Relaxed structures from a DFT study of Pt on Si's site paired with one Si vacancy in Pt2Si (I4/mmm)

They can include metastable forms and reference structures, such as a clean host or a free molecule. Learned potentials proposed many of the starting structures, and made any amorphous part.

A periodic cell (Pt65Si30), relaxed in r2SCAN:
95
Lattice="0 0 -11.9184 -7.8876 7.8876 5.9592 7.8876 7.8876 -5.9592" pbc="T T T"
Si 5.956 6.028 -14.902
Pt 3.951 5.917 -13.409
Pt 1.976 7.895 -13.399
Pt 1.974 11.839 -13.385
Pt 5.913 7.869 -13.245
Pt 3.91 9.878 -13.189
Si 3.926 7.864 -11.869
Si 0.017 11.853 -11.869
Pt 0.022 1.977 -10.599
Pt 1.973 3.94 -10.436
Pt -0.005 5.914 -10.445
Pt 3.943 5.902 -10.417
Pt 1.958 7.886 -10.41
Pt 5.933 7.865 -10.386
Pt -0.023 9.854 -10.426
Pt 3.936 9.856 -10.359
Pt -1.977 11.842 -10.403
Pt 1.953 11.877 -10.373
Pt 0.033 13.806 -10.39
Si 1.862 1.934 -8.943
Pt -2.007 2.01 -8.943
Si -1.984 5.78 -8.943
Si 1.947 5.895 -8.943
Si -1.99 9.838 -8.943
Si 1.932 9.904 -8.943
Pt 3.943 5.902 -7.469
Pt -1.985 7.858 -7.456
Pt 1.958 7.886 -7.475
Pt 5.933 7.865 -7.499
Pt -0.023 9.854 -7.459
Pt 3.936 9.856 -7.526
Pt -1.977 11.842 -7.483
Pt 1.953 11.877 -7.512
Pt 0.033 13.806 -7.495
Pt 1.973 3.94 -7.45
Pt -3.949 5.917 -7.426
Pt -0.005 5.914 -7.44
Pt -5.902 7.873 -7.45
Pt -3.936 9.844 -7.43
Pt 0.022 1.977 -7.286
Pt -1.988 3.98 -7.23
Si -7.838 7.84 -5.952
Si -0.007 7.898 -5.963
Si 3.926 7.864 -6.016
Si -3.934 11.824 -5.963
Si 0.017 11.853 -6.017
Si -3.994 3.997 -5.852
Si 0.026 3.964 -5.91
Si -3.963 7.874 -5.91
Pt 3.91 9.878 -4.696
Pt 5.913 7.869 -4.64
Pt 1.989 3.947 -4.457
Pt 0.004 5.932 -4.451
Pt 3.951 5.917 -4.476
Pt -1.964 7.913 -4.467
Pt 1.976 7.895 -4.486
Pt 0.032 9.876 -4.47
Pt -1.953 11.827 -4.496
Pt 1.974 11.839 -4.5
Pt 0.018 13.792 -4.476
Pt 0.025 1.958 -4.427
Pt -1.966 3.955 -4.4
Pt -3.986 5.937 -4.414
Pt -5.915 7.858 -4.431
Pt -3.952 9.867 -4.444
Si -1.955 1.957 -2.983
Si 1.995 5.944 -2.983
Si -2.013 5.958 -2.983
Si -1.947 9.88 -2.983
Si 2.11 9.874 -2.983
Si -1.954 13.762 -2.983
Pt -1.966 3.955 -1.567
Pt -3.986 5.937 -1.553
Pt 0.025 1.958 -1.54
Pt 1.989 3.947 -1.51
Pt 0.004 5.932 -1.516
Pt -5.915 7.858 -1.536
Pt -1.964 7.913 -1.5
Pt -3.952 9.868 -1.523
Pt 0.032 9.876 -1.497
Pt -1.953 11.827 -1.471
Pt 0.018 13.792 -1.491
Si -3.994 3.997 -0.115
Si 0.026 3.964 -0.057
Si -3.963 7.874 -0.057
Si -7.838 7.84 -0.015
Si -0.007 7.898 -0.004
Si -3.934 11.824 -0.004
Pt -1.988 3.98 1.263
Pt -3.949 5.917 1.459
Pt -5.902 7.873 1.483
Pt -1.985 7.858 1.489
Pt -3.936 9.844 1.463
Si -5.889 5.892 2.976
Si -5.872 9.844 2.976

A periodic cell (Pt65Si30), relaxed in r2SCAN:
95
Lattice="0 0 -11.9184 -7.8876 7.8876 5.9592 7.8876 7.8876 -5.9592" pbc="T T T"
Si 5.942 6.073 -14.84
Pt 3.948 5.915 -13.387
Pt 1.982 7.889 -13.39
Pt 3.917 9.87 -13.218
Pt 5.987 7.851 -13.141
Si 3.97 7.869 -11.866
Pt 0.032 1.962 -10.62
Pt 1.967 3.926 -10.42
Pt 0.001 5.912 -10.434
Pt 3.934 5.892 -10.424
Pt -1.974 7.869 -10.417
Pt 1.968 7.88 -10.421
Pt 5.944 7.872 -10.385
Pt -0.01 9.863 -10.431
Pt 3.926 9.869 -10.371
Pt -1.961 11.863 -10.397
Pt 1.952 11.851 -10.398
Pt 0 13.809 -10.414
Pt -1.916 1.916 -8.886
Si 1.815 1.947 -8.881
Si -1.972 5.795 -8.936
Si 1.953 5.888 -8.937
Si -1.969 9.862 -8.938
Si 1.937 9.86 -8.935
Pt -3.958 5.922 -7.464
Pt 3.951 5.906 -7.479
Pt -1.974 7.867 -7.469
Pt 1.961 7.878 -7.465
Pt 5.925 7.868 -7.513
Pt -3.941 9.85 -7.463
Pt 3.945 9.849 -7.508
Pt -1.978 11.847 -7.457
Pt 1.973 3.94 -7.427
Pt -0.001 5.906 -7.43
Pt -0.012 9.864 -7.434
Pt 1.97 11.829 -7.449
Pt 0.006 13.831 -7.394
Pt -1.981 3.971 -7.258
Pt 0.037 1.901 -7.182
Si -3.949 7.891 -5.96
Si -0.008 7.891 -5.958
Si 3.927 7.861 -6.007
Si -3.953 11.807 -5.96
Si -0.006 11.866 -5.959
Si 0.02 3.918 -5.907
Si -3.984 3.985 -5.913
Pt 5.927 7.856 -4.661
Pt 3.941 9.847 -4.62
Pt 1.996 3.954 -4.464
Pt 0.009 5.92 -4.461
Pt 3.962 5.922 -4.461
Pt -5.921 7.889 -4.455
Pt -1.975 7.899 -4.472
Pt 1.976 7.888 -4.475
Pt 0.019 9.862 -4.458
Pt -1.978 11.809 -4.487
Pt 1.978 11.825 -4.49
Pt 0.004 13.832 -4.515
Pt 0.016 1.944 -4.426
Pt -1.98 3.963 -4.412
Pt -3.963 5.936 -4.439
Pt -3.974 9.849 -4.437
Si -1.95 1.951 -3.011
Si 2 5.935 -2.978
Si -1.971 5.951 -2.976
Si -1.974 9.857 -2.979
Si 2.093 9.861 -2.977
Si -1.94 13.783 -3.031
Si -5.955 5.956 -2.926
Pt 0.02 1.964 -1.554
Pt -1.961 3.943 -1.549
Pt 1.983 3.937 -1.52
Pt -3.941 5.918 -1.49
Pt 0.01 5.928 -1.506
Pt -1.975 7.901 -1.475
Pt -3.959 9.866 -1.498
Pt 0.021 9.863 -1.51
Pt -1.962 11.83 -1.503
Pt 1.966 11.846 -1.505
Pt 0.01 13.794 -1.523
Pt -5.942 7.883 -1.435
Si -3.945 3.945 -0.038
Si 0.027 3.962 -0.048
Si -3.978 7.894 0.001
Si -0.002 7.896 0.002
Si -3.918 11.841 -0.001
Si -0.003 11.837 0
Pt -1.959 3.947 1.339
Pt -5.944 7.884 1.444
Pt -3.937 5.91 1.469
Pt -3.921 9.867 1.472
Si -5.925 5.926 2.915
Si -5.895 9.829 2.928
Pt -5.905 7.878 4.436
Si -7.851 7.852 5.905

A periodic cell (Pt65Si30), relaxed in r2SCAN:
95
Lattice="0 0 -11.9184 -7.8876 7.8876 5.9592 7.8876 7.8876 -5.9592" pbc="T T T"
Si 5.891 6.01 -14.901
Pt 5.908 9.86 -14.901
Pt 1.981 3.936 -13.408
Pt 3.928 5.894 -13.385
Pt 1.968 7.88 -13.4
Pt 1.968 11.839 -13.4
Pt 5.9 7.843 -13.242
Pt 3.907 9.86 -13.223
Si 0.041 3.937 -11.912
Si 3.918 7.859 -11.869
Pt 0.058 1.972 -10.545
Pt 1.977 3.904 -10.398
Pt -0.009 5.915 -10.426
Pt 3.947 5.905 -10.404
Pt 1.956 7.872 -10.408
Pt 5.926 7.884 -10.386
Pt -0.017 9.86 -10.438
Pt 3.928 9.86 -10.37
Pt 1.956 11.847 -10.408
Pt -0.009 13.804 -10.426
Si -1.997 5.821 -8.942
Si 1.954 5.846 -8.942
Si -1.98 9.859 -8.942
Si 1.929 9.86 -8.942
Pt 1.977 3.904 -7.486
Pt -0.009 5.915 -7.458
Pt 3.947 5.905 -7.48
Pt -1.985 7.876 -7.456
Pt 1.957 7.872 -7.476
Pt 5.926 7.884 -7.498
Pt 3.928 9.86 -7.514
Pt -1.985 11.843 -7.456
Pt 1.956 11.847 -7.476
Pt -0.009 13.804 -7.458
Pt -3.96 5.937 -7.426
Pt -5.907 7.896 -7.449
Pt -3.935 9.859 -7.436
Pt -0.017 9.86 -7.445
Pt 0.058 1.972 -7.339
Pt -1.988 3.989 -7.282
Si 0.041 3.937 -5.973
Si -7.847 7.895 -5.952
Si -0.007 7.888 -5.966
Si 3.918 7.859 -6.015
Si -0.007 11.831 -5.966
Si -3.97 3.973 -5.91
Si -3.962 7.916 -5.913
Si -3.962 11.803 -5.913
Pt 3.907 9.86 -4.661
Pt 5.9 7.843 -4.642
Pt 1.981 3.936 -4.476
Pt 0.015 5.907 -4.478
Pt 3.928 5.894 -4.499
Pt -1.959 7.891 -4.468
Pt 1.968 7.88 -4.484
Pt 0.019 9.86 -4.451
Pt -1.959 11.829 -4.468
Pt 1.967 11.839 -4.484
Pt 0.015 13.812 -4.478
Pt 0.018 1.972 -4.437
Pt -1.961 3.948 -4.426
Pt -3.94 5.927 -4.445
Pt -5.911 7.928 -4.439
Pt -3.969 9.86 -4.426
Si -1.96 1.972 -2.983
Si -1.948 5.936 -2.983
Si 1.989 5.918 -2.983
Si -5.934 5.985 -2.983
Si -1.996 9.86 -2.983
Si 2.089 9.86 -2.983
Si -1.948 13.783 -2.983
Pt 0.018 1.972 -1.529
Pt -1.961 3.948 -1.54
Pt -3.94 5.927 -1.521
Pt 0.015 5.907 -1.487
Pt -5.911 7.928 -1.527
Pt -1.959 7.89 -1.497
Pt -3.969 9.86 -1.539
Pt 0.019 9.86 -1.514
Pt -1.959 11.829 -1.497
Pt 0.015 13.813 -1.487
Si -3.97 3.973 -0.056
Si -3.962 7.916 -0.052
Si -3.962 11.804 -0.052
Si -7.847 7.895 -0.014
Si -0.007 7.888 0
Si -0.007 11.831 0
Pt -1.988 3.989 1.316
Pt -3.96 5.937 1.46
Pt -5.907 7.896 1.483
Pt -1.985 7.876 1.49
Pt -3.935 9.86 1.47
Pt -1.985 11.843 1.491
Si -5.899 5.913 2.976
Si -5.88 9.859 2.976

A periodic cell (Pt65Si30), relaxed in r2SCAN:
95
Lattice="0 0 -11.9184 -7.8876 7.8876 5.9592 7.8876 7.8876 -5.9592" pbc="T T T"
Si 5.906 5.963 -14.893
Pt 3.912 5.89 -13.401
Pt 3.964 9.845 -13.41
Pt 1.989 11.82 -13.402
Pt 5.854 7.843 -13.2
Si 3.901 3.919 -11.876
Si 3.863 7.87 -11.876
Pt -0.002 2.022 -10.752
Pt -0.019 13.796 -10.504
Pt -1.96 3.93 -10.403
Pt 1.957 3.899 -10.401
Pt -0.004 5.911 -10.399
Pt 3.913 5.897 -10.398
Pt -1.948 7.883 -10.398
Pt 1.944 7.87 -10.385
Pt 5.885 7.886 -10.365
Pt -0.001 9.869 -10.429
Pt 3.915 9.866 -10.435
Pt 1.97 11.863 -10.421
Pt 0.047 0.255 -8.881
Si -1.8 1.951 -8.878
Si 1.93 5.807 -8.885
Si -1.94 5.872 -8.883
Si -1.966 9.89 -8.939
Si 1.956 9.889 -8.936
Pt 3.938 5.91 -7.464
Pt 1.962 7.882 -7.464
Pt 5.9 7.901 -7.527
Pt -3.946 9.88 -7.47
Pt 3.937 9.883 -7.465
Pt 1.976 11.862 -7.457
Pt -1.946 3.93 -7.411
Pt 1.949 3.892 -7.438
Pt -3.936 5.918 -7.44
Pt -0.004 5.865 -7.396
Pt -1.966 7.897 -7.448
Pt -0.001 9.865 -7.437
Pt -1.992 11.838 -7.433
Pt -0.02 13.783 -7.334
Pt 0.031 2.14 -7.083
Si -3.909 3.939 -5.96
Si 3.876 3.915 -6.009
Si 0.004 7.843 -5.961
Si -3.903 7.924 -5.976
Si 3.907 7.9 -6.001
Si 0.001 11.81 -5.937
Si 0.002 0.059 -5.843
Pt -5.902 7.895 -4.689
Pt 5.878 7.861 -4.644
Pt 1.932 3.941 -4.535
Pt -1.943 3.951 -4.524
Pt -3.95 5.923 -4.486
Pt 0.003 5.882 -4.512
Pt 3.933 5.899 -4.511
Pt -1.969 7.887 -4.478
Pt 1.981 7.891 -4.487
Pt -0.002 9.85 -4.462
Pt -1.982 11.825 -4.461
Pt 1.99 11.823 -4.468
Pt -0.007 2.022 -4.387
Pt -3.989 9.857 -4.447
Pt 3.983 9.86 -4.446
Pt 0.006 13.803 -4.431
Si -1.997 2.03 -3.021
Si 1.988 2.028 -3.03
Si -1.968 5.887 -3.04
Si 1.974 5.886 -3.047
Si -5.935 6.063 -2.971
Si -2.039 9.85 -2.984
Si 2 9.85 -2.983
Si -1.99 13.778 -2.982
Pt -0.002 2.003 -1.59
Pt -1.969 3.959 -1.501
Pt 1.972 3.951 -1.517
Pt -3.925 5.91 -1.502
Pt 0.008 5.923 -1.537
Pt -1.952 7.87 -1.524
Pt 1.966 7.875 -1.513
Pt -3.971 9.842 -1.509
Pt -0.002 9.857 -1.509
Pt -1.984 11.822 -1.495
Pt 0.004 13.787 -1.538
Pt -5.866 7.881 -1.242
Si -0.002 15.769 -0.136
Si -3.926 3.944 0.007
Si 0.024 4.035 -0.032
Si -3.854 7.896 0.014
Si 0.004 7.881 -0.004
Si -0.001 11.817 -0.012
Pt -3.91 5.907 1.506
Pt -3.925 9.866 1.475
Pt -1.989 11.84 1.47
Pt -5.878 7.885 1.56
Si -5.887 5.888 2.979
Pt -5.894 7.902 4.383

A periodic cell (Pt65Si30), relaxed in r2SCAN:
95
Lattice="0 0 -11.9184 -7.8876 7.8876 5.9592 7.8876 7.8876 -5.9592" pbc="T T T"
Si 5.939 6.009 -14.839
Pt 3.92 5.902 -13.399
Pt 3.949 9.851 -13.38
Pt 1.984 11.831 -13.411
Pt 5.889 7.862 -13.123
Si 3.902 3.921 -11.909
Si 3.892 7.869 -11.857
Pt 0.001 2.011 -10.782
Pt 0.001 13.818 -10.493
Pt -1.944 3.905 -10.384
Pt 1.945 3.906 -10.385
Pt 0 5.902 -10.413
Pt 3.901 5.883 -10.409
Pt -1.946 7.878 -10.393
Pt 1.947 7.878 -10.393
Pt 5.905 7.873 -10.377
Pt 0.001 9.874 -10.421
Pt 3.918 9.875 -10.439
Pt -1.968 11.867 -10.416
Pt 1.969 11.867 -10.416
Si -1.932 5.865 -8.885
Si 1.933 5.866 -8.886
Si -1.962 9.893 -8.934
Si 1.963 9.893 -8.934
Pt -0.001 0.281 -8.836
Si -1.875 1.929 -8.81
Si 1.875 1.929 -8.812
Pt -3.943 5.918 -7.462
Pt 3.944 5.918 -7.462
Pt -1.965 7.897 -7.455
Pt 1.966 7.897 -7.455
Pt 5.902 7.895 -7.54
Pt -3.955 9.875 -7.484
Pt 3.956 9.875 -7.484
Pt -1.942 3.937 -7.397
Pt 1.944 3.937 -7.398
Pt 0 5.88 -7.391
Pt 0 9.874 -7.429
Pt -1.986 11.844 -7.434
Pt 1.987 11.844 -7.434
Pt 0.001 13.81 -7.312
Pt 0.001 2.121 -7.005
Si -3.912 3.959 -5.958
Si 3.913 3.959 -5.958
Si -3.913 7.908 -5.999
Si 0 7.857 -5.955
Si 3.914 7.908 -5.999
Si 0.001 11.85 -5.928
Pt -5.902 7.877 -4.668
Pt 5.904 7.877 -4.669
Pt -1.936 3.954 -4.534
Pt 1.937 3.954 -4.535
Pt -3.954 5.929 -4.476
Pt 0 5.896 -4.509
Pt 3.955 5.929 -4.476
Pt -1.982 7.9 -4.479
Pt 1.983 7.9 -4.479
Pt 0.001 9.861 -4.468
Pt -1.998 11.815 -4.476
Pt 1.999 11.815 -4.476
Pt 0.001 13.823 -4.463
Pt 0 1.963 -4.418
Pt -3.99 9.852 -4.43
Pt 3.991 9.852 -4.43
Si -1.964 2.003 -3.072
Si 1.965 2.003 -3.073
Si -1.973 5.895 -3.041
Si 1.974 5.895 -3.041
Si -1.996 9.855 -2.975
Si 1.997 9.855 -2.975
Si -1.971 13.789 -3.025
Si 1.972 13.79 -3.025
Si -5.938 6.008 -2.921
Pt 0.001 1.992 -1.611
Pt 0.001 13.78 -1.551
Pt -1.966 3.948 -1.534
Pt 1.967 3.948 -1.534
Pt -3.919 5.902 -1.48
Pt 0.001 5.931 -1.546
Pt -1.967 7.879 -1.499
Pt 1.968 7.879 -1.499
Pt -3.948 9.851 -1.462
Pt 0.001 9.862 -1.495
Pt -1.982 11.831 -1.493
Pt -5.888 7.862 -1.207
Si 0.001 15.754 -0.168
Si 0.001 4.029 -0.067
Si -3.9 3.921 0.01
Si 0 7.883 -0.002
Si 0 11.83 -0.004
Si -3.892 7.869 0.06
Pt -3.9 5.883 1.51
Pt -5.905 7.873 1.54
Pt -3.917 9.875 1.479
Pt -5.9 7.894 4.378

A periodic cell (Pt65Si30), relaxed in r2SCAN:
95
Lattice="0 0 -11.9184 -7.8876 7.8876 5.9592 7.8876 7.8876 -5.9592" pbc="T T T"
Si 5.907 6.04 -14.89
Pt 3.916 5.895 -13.421
Pt 3.998 9.845 -13.422
Pt 1.995 11.808 -13.402
Pt 5.87 7.848 -13.183
Si 3.869 7.884 -11.913
Pt 0.003 1.978 -10.851
Pt 0.002 13.777 -10.452
Pt -1.911 3.927 -10.39
Pt 1.915 3.928 -10.391
Pt 0.002 5.95 -10.438
Pt 3.901 5.879 -10.428
Pt 5.875 7.847 -10.352
Pt -1.953 7.883 -10.415
Pt 1.957 7.883 -10.415
Pt 3.936 9.846 -10.434
Pt 0.002 9.863 -10.433
Pt 1.991 11.84 -10.429
Pt 0.001 0.329 -8.875
Si -1.952 5.885 -8.9
Si 1.956 5.885 -8.9
Si -1.963 9.879 -8.942
Si 1.967 9.879 -8.942
Si 0.003 3.125 -8.843
Pt 5.892 7.869 -7.523
Pt -3.945 9.864 -7.469
Pt 3.949 9.864 -7.469
Pt -1.989 11.84 -7.456
Pt 1.993 11.84 -7.455
Pt -1.901 3.928 -7.443
Pt 1.906 3.929 -7.443
Pt -3.918 5.891 -7.434
Pt 0.002 5.919 -7.42
Pt 3.922 5.891 -7.434
Pt -1.969 7.896 -7.447
Pt 1.973 7.896 -7.447
Pt 0.002 9.863 -7.443
Pt 0.002 13.767 -7.387
Pt 0.003 2.021 -6.87
Si -3.893 3.894 -5.977
Si -3.91 7.91 -5.97
Si 3.913 7.91 -5.97
Si 0.002 11.799 -5.95
Si 0.002 7.863 -5.948
Si -3.966 11.795 -5.943
Si 3.971 11.795 -5.943
Si 0.002 15.69 -5.81
Pt -5.891 7.861 -4.655
Pt 5.895 7.861 -4.656
Pt -1.923 3.921 -4.546
Pt 1.927 3.921 -4.546
Pt -3.931 5.898 -4.5
Pt 0.002 5.875 -4.533
Pt 3.935 5.898 -4.5
Pt -1.976 7.889 -4.478
Pt 1.98 7.889 -4.478
Pt -4.009 9.862 -4.451
Pt 0.002 9.851 -4.453
Pt 4.013 9.862 -4.451
Pt -1.99 11.811 -4.468
Pt 1.994 11.811 -4.468
Pt 0.002 13.752 -4.413
Pt 0.002 1.963 -4.302
Si -1.963 5.87 -3.061
Si 1.967 5.87 -3.061
Si -1.993 2.006 -3.01
Si 1.997 2.006 -3.01
Si -5.903 6.04 -2.972
Si -2.056 9.851 -2.985
Si 2.06 9.851 -2.985
Si -2.018 13.751 -2.974
Si 2.022 13.751 -2.974
Pt 0.002 1.965 -1.585
Pt 0.002 5.925 -1.566
Pt -1.972 3.944 -1.515
Pt 1.976 3.943 -1.515
Pt -3.912 5.895 -1.502
Pt -1.962 7.872 -1.537
Pt 1.966 7.872 -1.537
Pt -3.995 9.845 -1.504
Pt 0.002 9.859 -1.527
Pt -1.991 11.808 -1.484
Pt 0.002 13.751 -1.535
Pt -5.866 7.848 -1.265
Si 0.002 4.038 -0.088
Si 0.002 15.676 -0.13
Si -3.866 7.884 0.005
Si 0.002 7.898 -0.034
Si -3.989 11.782 -0.018
Si 0.002 11.806 -0.001
Pt -3.897 5.879 1.49
Pt -3.932 9.846 1.484
Pt -1.988 11.84 1.49
Pt -5.871 7.847 1.566
Pt -5.888 7.869 4.396

A periodic cell (Pt65Si30), relaxed in r2SCAN:
95
Lattice="0 0 -11.9184 -7.8876 7.8876 5.9592 7.8876 7.8876 -5.9592" pbc="T T T"
Si 5.949 9.813 -14.98
Pt 5.927 7.859 -13.459
Pt 3.96 9.834 -13.456
Pt 1.998 3.908 -13.374
Pt 3.961 5.882 -13.408
Pt 2 11.807 -13.417
Si 0.028 3.895 -11.917
Si 3.979 7.879 -11.95
Si 0.038 15.727 -11.896
Pt 0.035 1.929 -10.503
Pt 1.994 3.888 -10.502
Pt -0.002 5.907 -10.515
Pt 3.974 5.899 -10.463
Pt 1.987 7.865 -10.466
Pt 5.94 7.866 -10.466
Pt 0.004 9.843 -10.456
Pt 3.954 9.832 -10.452
Pt 1.997 11.807 -10.469
Pt 0 13.754 -10.44
Si -2.005 5.93 -9.014
Si 1.997 5.862 -9.02
Si -1.97 9.836 -8.968
Si 1.971 9.835 -8.969
Si -1.974 13.751 -8.967
Si 5.905 9.805 -8.921
Pt 0.079 1.907 -7.746
Pt 2.016 3.845 -7.745
Pt -1.992 3.926 -7.669
Pt -0.003 5.916 -7.668
Pt -3.943 5.903 -7.463
Pt 3.952 5.884 -7.5
Pt -1.979 7.867 -7.463
Pt 1.977 7.851 -7.497
Pt 0.004 9.812 -7.458
Pt 3.939 9.822 -7.462
Pt -1.963 11.795 -7.465
Pt 1.966 11.809 -7.493
Pt 0 13.792 -7.47
Pt 5.929 7.85 -7.448
Pt -5.899 7.851 -7.444
Pt -3.927 9.823 -7.444
Si 0.033 0.13 -6.046
Si -3.817 3.918 -5.991
Pt 0.063 3.859 -6.042
Si 3.794 3.891 -6.046
Si 0.006 7.741 -5.991
Si 3.932 7.832 -5.99
Si 0.01 11.807 -5.989
Si 3.916 11.804 -5.992
Si -3.947 7.871 -5.923
Si -3.916 11.773 -5.937
Pt -3.931 5.882 -4.478
Pt 3.945 5.871 -4.507
Pt 5.913 7.837 -4.504
Pt -5.905 7.889 -4.452
Pt -1.959 7.855 -4.478
Pt 1.979 7.857 -4.493
Pt -3.966 9.829 -4.453
Pt 0.005 9.814 -4.51
Pt 3.947 9.824 -4.507
Pt -1.942 11.812 -4.481
Pt 1.969 11.808 -4.496
Pt 0.018 13.807 -4.53
Pt 0.02 5.892 -4.351
Pt 0.018 1.912 -4.307
Pt -1.968 3.903 -4.349
Pt 2.011 3.906 -4.308
Si -5.915 5.923 -3.009
Si -1.965 5.889 -2.972
Si 2.005 5.906 -2.962
Si -1.999 9.839 -3.009
Si 1.976 9.841 -3.01
Si -1.94 13.785 -3.007
Si 1.976 13.782 -3.008
Pt -5.902 7.887 -1.573
Pt -3.963 9.826 -1.574
Pt 0.016 1.925 -1.456
Pt -1.964 3.906 -1.461
Pt -3.938 5.886 -1.52
Pt 0.018 5.888 -1.461
Pt -1.962 7.862 -1.52
Pt 1.989 7.872 -1.504
Pt 0.003 9.845 -1.534
Pt -1.98 11.811 -1.511
Pt 0.017 13.774 -1.506
Si -3.976 7.9 -0.083
Si 0.007 7.896 -0.033
Si 0.005 11.802 -0.03
Pt -1.983 3.926 1.403
Pt -3.956 5.908 1.43
Pt -5.909 7.866 1.447
Pt -1.984 7.88 1.43
Pt -3.942 9.833 1.447
Pt -1.996 11.794 1.429
Si -5.872 9.796 3.005

A periodic cell (Pt65Si30), relaxed in r2SCAN:
95
Lattice="0 0 -11.9184 -7.8876 7.8876 5.9592 7.8876 7.8876 -5.9592" pbc="T T T"
Si 5.922 9.779 -14.906
Pt 1.977 3.894 -13.378
Pt 3.955 5.873 -13.397
Pt 5.956 7.844 -13.392
Pt 1.988 7.864 -13.401
Pt 3.944 9.829 -13.419
Si 4.014 7.867 -11.935
Pt 0.001 1.915 -10.483
Pt 1.977 3.894 -10.492
Pt 0.001 5.892 -10.506
Pt 3.955 5.873 -10.473
Pt 5.956 7.844 -10.478
Pt 1.988 7.864 -10.469
Pt 3.944 9.829 -10.451
Pt 0.001 9.838 -10.438
Pt 1.984 11.806 -10.449
Pt 0.001 13.755 -10.429
Si -2 5.903 -9.007
Si 2.001 5.902 -9.007
Si -1.971 9.828 -8.959
Si 1.972 9.828 -8.959
Si 5.922 9.779 -8.964
Si -1.944 13.782 -8.906
Si 1.945 13.782 -8.906
Pt 0 5.912 -7.651
Pt 0 1.875 -7.586
Pt -2.016 3.92 -7.636
Pt 2.017 3.92 -7.636
Pt -3.964 5.892 -7.492
Pt 3.965 5.892 -7.492
Pt 5.924 7.839 -7.468
Pt -1.979 7.853 -7.477
Pt 1.98 7.852 -7.477
Pt -3.951 9.805 -7.471
Pt 3.953 9.805 -7.471
Pt -1.968 11.78 -7.461
Pt 1.97 11.78 -7.461
Pt 0.001 9.802 -7.444
Pt 0.001 13.79 -7.419
Si -3.848 3.929 -5.976
Pt 0 3.906 -5.976
Si 3.85 3.929 -5.976
Si 0.001 7.732 -5.976
Si -3.94 7.831 -5.976
Si 3.941 7.831 -5.976
Si -3.922 11.769 -5.976
Si 0.001 11.817 -5.976
Si 3.923 11.769 -5.976
Pt -3.964 5.892 -4.459
Pt 3.965 5.892 -4.459
Pt -5.923 7.839 -4.483
Pt 5.924 7.839 -4.483
Pt -1.979 7.853 -4.474
Pt 1.98 7.853 -4.474
Pt -3.951 9.805 -4.481
Pt 0.001 9.802 -4.507
Pt 3.953 9.805 -4.481
Pt -1.968 11.78 -4.49
Pt 1.97 11.78 -4.49
Pt 0.001 13.79 -4.532
Pt 0 1.875 -4.366
Pt -2.016 3.92 -4.315
Pt 2.017 3.92 -4.316
Pt 0 5.912 -4.301
Si -5.92 9.779 -2.987
Si -1.971 9.828 -2.993
Si 1.972 9.828 -2.993
Si -1.944 13.782 -3.045
Si 1.945 13.782 -3.045
Si -2 5.903 -2.944
Si 2.001 5.902 -2.945
Pt 0.001 1.915 -1.468
Pt -1.976 3.894 -1.46
Pt -3.954 5.873 -1.479
Pt -5.955 7.844 -1.473
Pt -1.987 7.864 -1.482
Pt -3.943 9.829 -1.5
Pt 0.001 9.838 -1.513
Pt -1.983 11.806 -1.502
Pt 1.984 11.806 -1.502
Pt 0.001 13.755 -1.523
Pt 0.001 5.892 -1.446
Si 0.001 3.894 -0.017
Si -4.013 7.867 -0.016
Si 0.001 7.891 -0.017
Si 0.001 11.801 -0.016
Si 0.001 15.7 -0.016
Pt -1.975 3.894 1.427
Pt -3.954 5.873 1.446
Pt -5.955 7.844 1.441
Pt -1.987 7.864 1.45
Pt -3.943 9.829 1.468
Pt -1.983 11.806 1.47
Si -5.921 9.78 2.955
Pt -5.923 7.839 4.45
